Relaxed structures from a DFT study of Mo(cyclo[CCHCHCHCH])Cp adsorbed on Mo(110)

They can include metastable forms and reference structures, such as a clean host or a free molecule. Learned potentials proposed many of the starting structures, and made any amorphous part.

A slab (C10H9Mo101), relaxed in rev-vdW-DF2 with the first 50 atoms held:
120
Lattice="13.6343 0 0 -4.5448 12.8545 0 0 0 25" pbc="T T F"
Mo 0 0 6
Mo 2.727 0 6
Mo 5.454 0 6
Mo 8.181 0 6
Mo 10.907 0 6
Mo -0.909 2.571 6
Mo 1.818 2.571 6
Mo 4.545 2.571 6
Mo 7.272 2.571 6
Mo 9.998 2.571 6
Mo -1.818 5.142 6
Mo 0.909 5.142 6
Mo 3.636 5.142 6
Mo 6.363 5.142 6
Mo 9.089 5.142 6
Mo -2.727 7.713 6
Mo 0 7.713 6
Mo 2.727 7.713 6
Mo 5.454 7.713 6
Mo 8.181 7.713 6
Mo -3.636 10.284 6
Mo -0.909 10.284 6
Mo 1.818 10.284 6
Mo 4.545 10.284 6
Mo 7.272 10.284 6
Mo 0.909 1.286 8.226
Mo 3.636 1.286 8.226
Mo 6.363 1.286 8.226
Mo 9.089 1.286 8.226
Mo 11.816 1.286 8.226
Mo 0 3.856 8.226
Mo 2.727 3.856 8.226
Mo 5.454 3.856 8.226
Mo 8.181 3.856 8.226
Mo 10.907 3.856 8.226
Mo -0.909 6.427 8.226
Mo 1.818 6.427 8.226
Mo 4.545 6.427 8.226
Mo 7.272 6.427 8.226
Mo 9.999 6.427 8.226
Mo -1.818 8.998 8.226
Mo 0.909 8.998 8.226
Mo 3.636 8.998 8.226
Mo 6.363 8.998 8.226
Mo 9.089 8.998 8.226
Mo -2.727 11.569 8.226
Mo 0 11.569 8.226
Mo 2.727 11.569 8.226
Mo 5.454 11.569 8.226
Mo 8.181 11.569 8.226
Mo 4.533 2.555 10.432
Mo -1.806 5.154 10.428
Mo 8.189 7.727 10.431
Mo 3.624 12.841 10.427
Mo 5.45 0.002 10.469
Mo 10.905 0.006 10.463
Mo 13.621 0.007 10.464
Mo 1.819 2.575 10.455
Mo 7.261 2.556 10.451
Mo 9.998 2.582 10.459
Mo 12.718 2.572 10.466
Mo 0.909 5.139 10.454
Mo 3.644 5.141 10.467
Mo 6.368 5.138 10.463
Mo 9.106 5.158 10.451
Mo -2.726 7.715 10.468
Mo 0 7.714 10.457
Mo 2.738 7.705 10.462
Mo 5.458 7.704 10.466
Mo -3.633 10.291 10.463
Mo -0.908 10.285 10.465
Mo 1.817 10.281 10.458
Mo 4.548 10.284 10.457
Mo 7.269 10.28 10.453
Mo -1.824 12.85 10.462
Mo 9.085 1.239 12.614
Mo 0.888 1.294 12.601
Mo 3.631 1.286 12.583
Mo 6.363 1.288 12.61
Mo 5.414 3.822 12.63
Mo 10.91 3.807 12.632
Mo 0.005 3.857 12.59
Mo 2.703 3.852 12.591
Mo -0.907 6.422 12.577
Mo 1.822 6.427 12.581
Mo 10.008 6.447 12.587
Mo 7.302 6.478 12.634
Mo -1.802 9.009 12.602
Mo 0.909 8.988 12.602
Mo 3.641 8.992 12.582
Mo 6.361 9.018 12.592
Mo 9.084 9.006 12.578
Mo 2.721 11.543 12.572
Mo -2.729 11.572 12.603
Mo -0.004 11.562 12.601
Mo 5.464 11.554 12.587
Mo 8.171 11.584 12.603
Mo 11.83 1.3 12.669
Mo 8.184 3.87 12.704
Mo 4.574 6.402 12.719
Mo 6.559 5.015 14.627
C 8.197 2.215 14.741
C 9.688 3.993 14.728
C 9.527 1.635 14.807
C 10.492 2.754 14.757
C 8.25 3.679 14.822
H 3.928 6.826 14.859
H 7.298 1.658 15.042
H 10.079 4.941 15.108
H 11.42 2.709 15.334
H 9.737 0.716 15.356
C 4.735 6.277 15.394
H 6.271 7.883 15.739
H 3.787 4.271 15.767
C 5.919 6.874 15.94
C 4.604 4.962 15.957
C 5.708 4.75 16.825
C 6.519 5.925 16.813
H 5.917 3.839 17.381
H 7.451 6.061 17.357

A slab (C10H9Mo101), relaxed in rev-vdW-DF2 with the first 50 atoms held:
120
Lattice="13.6343 0 0 -4.5448 12.8545 0 0 0 25" pbc="T T F"
Mo 0 0 6
Mo 2.727 0 6
Mo 5.454 0 6
Mo 8.181 0 6
Mo 10.907 0 6
Mo -0.909 2.571 6
Mo 1.818 2.571 6
Mo 4.545 2.571 6
Mo 7.272 2.571 6
Mo 9.998 2.571 6
Mo -1.818 5.142 6
Mo 0.909 5.142 6
Mo 3.636 5.142 6
Mo 6.363 5.142 6
Mo 9.089 5.142 6
Mo -2.727 7.713 6
Mo 0 7.713 6
Mo 2.727 7.713 6
Mo 5.454 7.713 6
Mo 8.181 7.713 6
Mo -3.636 10.284 6
Mo -0.909 10.284 6
Mo 1.818 10.284 6
Mo 4.545 10.284 6
Mo 7.272 10.284 6
Mo 0.909 1.286 8.226
Mo 3.636 1.286 8.226
Mo 6.363 1.286 8.226
Mo 9.089 1.286 8.226
Mo 11.816 1.286 8.226
Mo 0 3.856 8.226
Mo 2.727 3.856 8.226
Mo 5.454 3.856 8.226
Mo 8.181 3.856 8.226
Mo 10.907 3.856 8.226
Mo -0.909 6.427 8.226
Mo 1.818 6.427 8.226
Mo 4.545 6.427 8.226
Mo 7.272 6.427 8.226
Mo 9.999 6.427 8.226
Mo -1.818 8.998 8.226
Mo 0.909 8.998 8.226
Mo 3.636 8.998 8.226
Mo 6.363 8.998 8.226
Mo 9.089 8.998 8.226
Mo -2.727 11.569 8.226
Mo 0 11.569 8.226
Mo 2.727 11.569 8.226
Mo 5.454 11.569 8.226
Mo 8.181 11.569 8.226
Mo 4.545 2.576 10.447
Mo 10 2.567 10.447
Mo 3.674 5.142 10.445
Mo 9.083 12.84 10.439
Mo 5.46 0.004 10.458
Mo 8.178 0 10.452
Mo 1.803 2.578 10.459
Mo 7.246 2.585 10.482
Mo 12.72 2.562 10.454
Mo -1.808 5.134 10.461
Mo 0.906 5.149 10.453
Mo 6.37 5.148 10.459
Mo 9.099 5.132 10.455
Mo -0.003 7.717 10.45
Mo 2.719 7.718 10.456
Mo 5.449 7.73 10.457
Mo 8.179 7.708 10.461
Mo 10.907 7.706 10.458
Mo -0.905 10.286 10.456
Mo 1.819 10.284 10.454
Mo 4.539 10.288 10.46
Mo 7.266 10.277 10.464
Mo 10 10.275 10.46
Mo -1.82 12.853 10.463
Mo 6.361 12.852 10.453
Mo 3.564 1.245 12.61
Mo 6.367 1.258 12.581
Mo 9.102 1.27 12.575
Mo 11.814 1.287 12.589
Mo 8.244 3.844 12.578
Mo 10.931 3.849 12.603
Mo 2.738 3.929 12.566
Mo -0.92 6.426 12.603
Mo 1.759 6.446 12.593
Mo 7.284 6.422 12.555
Mo 10.013 6.429 12.591
Mo 4.512 6.469 12.571
Mo -1.823 8.995 12.599
Mo 0.898 9.007 12.606
Mo 3.622 9.015 12.602
Mo 6.363 9.015 12.593
Mo 9.091 8.994 12.603
Mo -2.725 11.543 12.592
Mo 0 11.551 12.586
Mo 2.724 11.561 12.602
Mo 5.449 11.568 12.604
Mo 8.189 11.577 12.576
Mo 0.91 1.283 12.656
Mo 0.002 3.844 12.72
Mo 5.497 3.906 12.916
C 3.934 3.465 14.547
Mo 1.785 2.787 14.59
C 5.067 2.525 14.713
C 4.536 4.776 14.825
H 4.962 1.438 14.855
H 3.962 5.705 14.948
C 6.252 3.254 15.085
C 5.921 4.632 15.149
H 7.211 2.814 15.358
H 13.208 0.804 15.486
H 6.594 5.434 15.452
C 0.288 1.515 15.893
H -0.872 3.445 15.927
C 0.051 2.908 16.129
H 2.069 0.221 16.336
C 1.596 1.198 16.377
C 1.218 3.441 16.765
C 2.16 2.383 16.916
H 1.364 4.476 17.065
H 3.159 2.479 17.334

A slab (C10H9Mo101), relaxed in rev-vdW-DF2 with the first 50 atoms held:
120
Lattice="13.6343 0 0 -4.5448 12.8545 0 0 0 25" pbc="T T F"
Mo 0 0 6
Mo 2.727 0 6
Mo 5.454 0 6
Mo 8.181 0 6
Mo 10.907 0 6
Mo -0.909 2.571 6
Mo 1.818 2.571 6
Mo 4.545 2.571 6
Mo 7.272 2.571 6
Mo 9.998 2.571 6
Mo -1.818 5.142 6
Mo 0.909 5.142 6
Mo 3.636 5.142 6
Mo 6.363 5.142 6
Mo 9.089 5.142 6
Mo -2.727 7.713 6
Mo 0 7.713 6
Mo 2.727 7.713 6
Mo 5.454 7.713 6
Mo 8.181 7.713 6
Mo -3.636 10.284 6
Mo -0.909 10.284 6
Mo 1.818 10.284 6
Mo 4.545 10.284 6
Mo 7.272 10.284 6
Mo 0.909 1.286 8.226
Mo 3.636 1.286 8.226
Mo 6.363 1.286 8.226
Mo 9.089 1.286 8.226
Mo 11.816 1.286 8.226
Mo 0 3.856 8.226
Mo 2.727 3.856 8.226
Mo 5.454 3.856 8.226
Mo 8.181 3.856 8.226
Mo 10.907 3.856 8.226
Mo -0.909 6.427 8.226
Mo 1.818 6.427 8.226
Mo 4.545 6.427 8.226
Mo 7.272 6.427 8.226
Mo 9.999 6.427 8.226
Mo -1.818 8.998 8.226
Mo 0.909 8.998 8.226
Mo 3.636 8.998 8.226
Mo 6.363 8.998 8.226
Mo 9.089 8.998 8.226
Mo -2.727 11.569 8.226
Mo 0 11.569 8.226
Mo 2.727 11.569 8.226
Mo 5.454 11.569 8.226
Mo 8.181 11.569 8.226
Mo -0.903 2.572 10.45
Mo 6.356 5.131 10.433
Mo 9.074 5.131 10.435
Mo 2.734 7.707 10.445
Mo -3.608 10.279 10.449
Mo 2.722 0.007 10.465
Mo 10.908 0.005 10.454
Mo 13.63 0.003 10.457
Mo 1.817 2.576 10.46
Mo 4.54 2.566 10.46
Mo 7.274 2.564 10.46
Mo 10.003 2.572 10.458
Mo 3.634 5.145 10.457
Mo 11.805 5.139 10.455
Mo 0.897 5.151 10.462
Mo -2.721 7.701 10.452
Mo -0.01 7.717 10.472
Mo 5.452 7.709 10.452
Mo 8.175 7.718 10.461
Mo -0.904 10.282 10.458
Mo 1.823 10.275 10.46
Mo 4.553 10.28 10.456
Mo 7.272 10.292 10.451
Mo 0.906 12.851 10.464
Mo 3.636 12.851 10.458
Mo 0.907 1.304 12.603
Mo 3.636 1.302 12.601
Mo 6.367 1.289 12.603
Mo 9.084 1.282 12.602
Mo 11.821 1.294 12.6
Mo 8.198 3.847 12.584
Mo 10.919 3.834 12.573
Mo -0.01 3.864 12.597
Mo 2.731 3.85 12.603
Mo 5.458 3.864 12.572
Mo 1.851 6.421 12.573
Mo 4.54 6.438 12.598
Mo 7.261 6.406 12.622
Mo 0.962 9.008 12.564
Mo 3.667 9.001 12.595
Mo 9.085 9.065 12.598
Mo -2.736 11.607 12.568
Mo 0.015 11.592 12.572
Mo 2.744 11.575 12.595
Mo 5.447 11.585 12.599
Mo 8.148 11.593 12.601
Mo -0.933 6.395 12.691
Mo 9.982 6.432 12.669
Mo 6.366 9.013 12.7
Mo -1.761 9.03 12.76
C 10.195 8.095 14.463
C -2.439 6.925 14.557
Mo 8.036 7.836 14.585
C -1.126 7.591 14.729
C -2.7 9.291 14.887
C -1.322 8.99 15.045
H -0.232 7.068 15.094
H 10.951 6.084 15.224
H -3.181 10.218 15.202
H -0.564 9.641 15.478
H 5.511 6.332 15.61
H 5.551 9.028 15.893
C 6.341 6.925 15.986
C 6.364 8.346 16.126
H 7.871 5.362 16.483
C 7.579 6.409 16.474
C 7.622 8.702 16.715
C 8.363 7.503 16.928
H 7.952 9.711 16.951
H 9.367 7.441 17.34

A slab (C10H9Mo101), relaxed in rev-vdW-DF2 with the first 50 atoms held:
120
Lattice="13.6343 0 0 -4.5448 12.8545 0 0 0 25" pbc="T T F"
Mo 0 0 6
Mo 2.727 0 6
Mo 5.454 0 6
Mo 8.181 0 6
Mo 10.907 0 6
Mo -0.909 2.571 6
Mo 1.818 2.571 6
Mo 4.545 2.571 6
Mo 7.272 2.571 6
Mo 9.998 2.571 6
Mo -1.818 5.142 6
Mo 0.909 5.142 6
Mo 3.636 5.142 6
Mo 6.363 5.142 6
Mo 9.089 5.142 6
Mo -2.727 7.713 6
Mo 0 7.713 6
Mo 2.727 7.713 6
Mo 5.454 7.713 6
Mo 8.181 7.713 6
Mo -3.636 10.284 6
Mo -0.909 10.284 6
Mo 1.818 10.284 6
Mo 4.545 10.284 6
Mo 7.272 10.284 6
Mo 0.909 1.286 8.226
Mo 3.636 1.286 8.226
Mo 6.363 1.286 8.226
Mo 9.089 1.286 8.226
Mo 11.816 1.286 8.226
Mo 0 3.856 8.226
Mo 2.727 3.856 8.226
Mo 5.454 3.856 8.226
Mo 8.181 3.856 8.226
Mo 10.907 3.856 8.226
Mo -0.909 6.427 8.226
Mo 1.818 6.427 8.226
Mo 4.545 6.427 8.226
Mo 7.272 6.427 8.226
Mo 9.999 6.427 8.226
Mo -1.818 8.998 8.226
Mo 0.909 8.998 8.226
Mo 3.636 8.998 8.226
Mo 6.363 8.998 8.226
Mo 9.089 8.998 8.226
Mo -2.727 11.569 8.226
Mo 0 11.569 8.226
Mo 2.727 11.569 8.226
Mo 5.454 11.569 8.226
Mo 8.181 11.569 8.226
Mo 5.45 0.019 10.45
Mo 4.549 2.597 10.435
Mo 3.646 5.152 10.433
Mo 9.989 10.265 10.431
Mo -4.537 12.829 10.436
Mo 10.907 0.007 10.453
Mo -0.899 2.563 10.466
Mo 1.81 2.571 10.465
Mo 7.272 2.566 10.464
Mo 10 2.572 10.458
Mo -1.805 5.133 10.46
Mo 0.912 5.136 10.466
Mo 6.373 5.141 10.464
Mo 9.092 5.144 10.455
Mo -2.718 7.714 10.463
Mo 0.002 7.709 10.458
Mo 2.722 7.71 10.455
Mo 5.458 7.718 10.458
Mo 8.181 7.712 10.462
Mo -0.92 10.287 10.471
Mo 1.798 10.294 10.468
Mo 4.541 10.282 10.451
Mo 7.265 10.282 10.459
Mo -1.799 12.849 10.46
Mo 3.635 12.852 10.452
Mo 0.863 1.24 12.622
Mo 3.597 1.292 12.645
Mo 6.39 1.286 12.573
Mo 9.096 1.278 12.595
Mo 11.793 1.272 12.59
Mo 10.898 3.849 12.577
Mo 2.786 3.914 12.62
Mo 5.481 3.852 12.596
Mo 8.189 3.866 12.605
Mo -0.905 6.422 12.579
Mo 4.55 6.427 12.578
Mo 7.278 6.423 12.605
Mo 10.009 6.419 12.591
Mo 1.817 6.451 12.598
Mo -1.807 9.001 12.594
Mo 0.925 8.981 12.594
Mo 3.646 9.001 12.6
Mo 6.352 8.99 12.601
Mo 9.069 8.983 12.574
Mo 2.746 11.568 12.588
Mo 5.443 11.559 12.603
Mo 8.149 11.554 12.563
Mo 0.04 3.828 12.747
Mo -2.754 11.548 12.654
Mo 0.06 11.574 12.745
C 2.563 0.568 14.626
Mo 1.83 2.585 14.611
C 4.032 0.21 14.67
H -0.709 4.386 14.764
C -1.72 11.078 14.95
C -0.381 11.628 14.923
C -2.675 12.141 14.855
H 4.763 0.901 15.101
H -3.697 12.065 15.229
C 0.086 3.836 15.333
H -1.947 10.078 15.33
H 0.446 11.194 15.488
H 1.62 5.449 15.704
H 12.713 1.866 15.768
C 1.254 4.447 15.912
C -0.092 2.543 15.953
C 1.818 3.505 16.818
C 0.987 2.348 16.852
H 1.173 1.453 17.441
H 2.741 3.638 17.378
